Relaxed structures: Fm-3m Au(111) on R-3 TiNb3O6(10-11)

11 cells of Au(111) on 2 of TiNb3O6(10-11), with [2-31] along [1-210]; the film is strained by +4.9% and −0.6% in the plane and −2.8% along its normal. The learned potential PET-MAD placed the film on the substrate, for up to three pairs of terminations. DFT then relaxed up to 6 Å on each side of the interface, with the rest of the substrate held and the rest of the film rigid, and the same atoms of each slab alone.

The interface (Au55Nb48O96Ti16), relaxed in r2SCAN+rVV10:
215
Lattice="-4.7175 6.3415 0 -8.5246 -6.3415 0 0 0 48" pbc="T T F"
O -11.617 0.917 6.5
O -4.996 0.917 6.5
O -8.871 2.261 6.945
O -2.25 2.261 6.945
Nb -6.225 -3.776 7.259
Nb -4.322 2.566 7.259
O -8.122 -3.001 7.501
O -6.218 3.34 7.501
Ti -9.918 -2.551 7.702
Ti -8.014 3.79 7.702
O -5.306 -1.962 7.871
O -3.402 4.379 7.871
O -9.662 -0.673 7.97
O -3.04 -0.673 7.97
Nb -11.579 0.123 8.272
Nb -4.958 0.123 8.272
Nb -9.031 1.126 8.727
Nb -2.409 1.126 8.727
O -8.78 -5.755 8.868
O -6.877 0.586 8.868
O -10.081 -3.308 9.414
O -8.178 3.034 9.414
Nb -7.931 -3.881 9.462
Nb -6.028 2.46 9.462
Nb -5.471 -2.824 9.852
Nb -3.567 3.518 9.852
O -7.364 -2.051 10.166
O -5.46 4.29 10.166
O -11.689 -0.723 10.339
O -5.068 -0.723 10.339
O -8.806 0.357 10.662
O -2.184 0.357 10.662
Ti -7.053 -0.316 10.794
Ti -0.431 -0.316 10.794
Nb -10.726 1.01 10.907
Nb -4.105 1.01 10.907
O -8.052 -4.829 11.286
O -6.148 1.512 11.286
O -5.315 -3.519 11.754
O -3.411 2.823 11.754
O -6.934 -0.668 12.631
O -5.031 5.673 12.631
O -10.806 0.65 13.103
O -4.184 0.65 13.103
Nb -8.141 -5.199 13.457
Nb -6.238 1.143 13.457
Ti -5.179 -3.853 13.594
Ti -3.275 2.489 13.594
O -8.146 1.821 13.68
O -1.525 1.821 13.68
O -7.201 -3.45 14.037
O -5.298 2.891 14.037
O -11.519 -2.109 14.226
O -4.898 -2.109 14.226
Nb -6.833 -1.337 14.553
Nb -4.929 5.005 14.553
Nb -10.908 -0.301 14.937
Nb -4.287 -0.301 14.937
O -8.778 -0.86 15.07
O -2.157 -0.86 15.07
O -10.092 1.598 15.496
O -3.471 1.598 15.496
Nb -7.963 1.039 15.629
Nb -1.341 1.039 15.629
Nb -7.32 -4.266 16.013
Nb -5.416 2.076 16.013
O -9.254 -3.493 16.34
O -7.351 2.848 16.34
O -6.952 -2.153 16.529
O -5.048 4.189 16.529
O -10.724 -1.083 16.887
O -4.103 -1.083 16.887
Ti -8.974 -1.75 16.972
Ti -2.353 -1.75 16.972
Nb -12.632 -0.404 17.109
Nb -6.011 -0.404 17.109
O -8.065 0.088 17.463
O -1.444 0.088 17.463
O -7.218 -4.935 17.935
O -5.315 1.407 17.935
O -8.838 -2.084 18.812
O -6.934 4.258 18.812
O -6.088 -0.766 19.284
O -4.184 5.576 19.284
Nb -8.141 -0.273 19.638
Nb -1.52 -0.273 19.638
Ti -7.082 -5.269 19.776
Ti -5.179 1.073 19.776
O -10.05 0.405 19.861
O -3.429 0.405 19.861
O -9.105 -4.866 20.219
O -7.201 1.475 20.219
O -6.802 -3.525 20.407
O -4.898 2.816 20.407
Nb -8.736 -2.753 20.734
Nb -6.833 3.588 20.734
Nb -6.19 -1.717 21.118
Nb -4.287 4.625 21.118
O -10.682 -2.276 21.252
O -4.06 -2.276 21.252
O -11.996 0.182 21.677
O -5.375 0.182 21.677
Nb -9.866 -0.377 21.81
Nb -3.245 -0.377 21.81
Nb -7.32 0.66 22.195
Nb -0.699 0.66 22.195
O -9.254 1.432 22.522
O -2.633 1.432 22.522
O -8.855 -3.569 22.71
O -6.952 2.773 22.71
O -6.007 -2.499 23.068
O -4.103 3.843 23.068
Ti -10.877 -3.166 23.153
Ti -4.256 -3.166 23.153
Nb -7.915 -1.82 23.291
Nb -6.011 4.521 23.291
O -9.968 -1.328 23.645
O -3.347 -1.328 23.645
O -7.219 -0.009 24.117
O -0.597 -0.009 24.117
O -8.838 2.841 24.994
O -2.217 2.841 24.994
O -7.996 -2.188 25.473
O -6.093 4.156 25.458
Nb -10.045 -1.684 25.826
Nb -3.429 -1.684 25.816
O -11.952 -1.007 26.04
O -5.342 -1.011 26.029
Ti -7.087 -0.34 25.955
Ti -0.456 -0.334 25.956
O -9.092 0.066 26.378
O -2.468 0.071 26.356
O -8.696 -4.936 26.588
O -6.797 1.404 26.578
Nb -8.724 2.161 26.911
Nb -2.101 2.164 26.913
Nb -8.1 -3.123 27.314
Nb -6.194 3.217 27.284
O -5.972 -3.716 27.435
O -4.067 2.628 27.408
O -5.364 5.113 27.838
O -7.273 -1.23 27.857
Nb -11.769 -1.783 28.006
Nb -5.148 -1.775 27.995
Nb -9.225 -0.757 28.412
Nb -2.601 -0.74 28.371
O -4.524 0.034 28.719
O -11.149 0.03 28.759
O -8.845 1.335 28.861
O -2.234 1.329 28.861
O -6.01 2.406 29.228
Ti -6.148 -4.52 29.274
O -7.905 -3.942 29.267
Ti -4.264 1.833 29.255
Nb -9.824 -3.231 29.524
Nb -7.921 3.118 29.495
O -5.235 -2.782 29.766
O -3.364 3.518 29.761
O -9.115 -1.505 30.226
O -2.474 -1.489 30.161
Au -4.625 0.88 31.975
Au -10.001 1.378 32.006
Au -12.65 0.198 32.119
Au -7.69 -3.342 32.234
Au -5.045 -2.041 32.209
Au -2.19 -0.925 32.247
Au -7.364 -0.395 32.186
Au -1.857 1.914 32.151
Au -7.256 2.379 32.208
Au -4.499 3.667 32.197
Au -10.283 -1.465 32.268
Au -8.797 -4.63 34.508
Au -5.994 -3.467 34.495
Au -3.27 -2.337 34.463
Au -8.484 -1.753 34.457
Au -5.723 -0.542 34.473
Au -11.017 0.009 34.495
Au -3.029 0.569 34.46
Au -8.322 1.11 34.471
Au -5.502 2.295 34.476
Au -2.743 3.439 34.47
Au -5.235 5.192 34.47
Au -7.078 -4.817 36.756
Au -9.568 -3.087 36.756
Au -6.815 -1.934 36.756
Au -12.059 -1.358 36.756
Au -4.061 -0.781 36.756
Au -9.305 -0.205 36.756
Au -1.307 0.372 36.756
Au -6.551 0.948 36.756
Au -3.797 2.101 36.756
Au -9.042 2.678 36.756
Au -6.288 3.831 36.756
Au -7.838 -3.286 39.053
Au -5.084 -2.133 39.053
Au -10.328 -1.557 39.053
Au -2.33 -0.98 39.053
Au -7.575 -0.404 39.053
Au -12.819 0.173 39.053
Au -4.821 0.749 39.053
Au -10.065 1.326 39.053
Au -2.067 1.902 39.053
Au -7.311 2.479 39.053
Au -4.557 3.632 39.053
Au -8.867 -4.637 41.399
Au -6.114 -3.484 41.399
Au -3.36 -2.331 41.399
Au -8.604 -1.755 41.399
Au -5.85 -0.602 41.399
Au -11.094 -0.025 41.399
Au -3.096 0.551 41.399
Au -8.341 1.128 41.399
Au -5.587 2.281 41.399
Au -2.833 3.434 41.399
Au -5.324 5.163 41.399

The strained slab of Fm-3m Au(111) alone (Au55), relaxed in r2SCAN+rVV10:
55
Lattice="-4.7175 6.3415 0 -8.5246 -6.3415 0 0 0 22.4" pbc="T T F"
Au -7.716 -3.306 6.626
Au -4.963 -2.153 6.626
Au -10.207 -1.576 6.626
Au -2.208 -1.001 6.626
Au -7.452 -0.424 6.626
Au -12.695 0.153 6.626
Au -4.696 0.729 6.626
Au -9.941 1.306 6.626
Au -1.943 1.882 6.626
Au -7.189 2.459 6.626
Au -4.437 3.612 6.626
Au -8.775 -4.655 8.925
Au -6.023 -3.502 8.925
Au -3.269 -2.35 8.925
Au -8.514 -1.773 8.925
Au -5.759 -0.62 8.925
Au -11.003 -0.043 8.925
Au -3.004 0.533 8.925
Au -8.249 1.109 8.925
Au -5.496 2.262 8.925
Au -2.743 3.415 8.925
Au -5.233 5.145 8.925
Au -7.075 -4.836 11.2
Au -9.565 -3.107 11.2
Au -6.811 -1.954 11.2
Au -12.056 -1.377 11.2
Au -4.058 -0.801 11.2
Au -9.302 -0.224 11.2
Au -1.304 0.352 11.2
Au -6.548 0.929 11.2
Au -3.794 2.082 11.2
Au -9.039 2.658 11.2
Au -6.285 3.811 11.2
Au -7.835 -3.306 13.497
Au -5.081 -2.153 13.497
Au -10.325 -1.576 13.497
Au -2.327 -1 13.497
Au -7.571 -0.423 13.497
Au -12.816 0.153 13.497
Au -4.818 0.73 13.497
Au -10.062 1.306 13.497
Au -2.064 1.883 13.497
Au -7.308 2.459 13.497
Au -4.554 3.612 13.497
Au -8.864 -4.657 15.843
Au -6.11 -3.504 15.843
Au -3.357 -2.351 15.843
Au -8.601 -1.774 15.843
Au -5.847 -0.621 15.843
Au -11.091 -0.045 15.843
Au -3.093 0.532 15.843
Au -8.338 1.108 15.843
Au -5.584 2.261 15.843
Au -2.83 3.414 15.843
Au -5.32 5.144 15.843
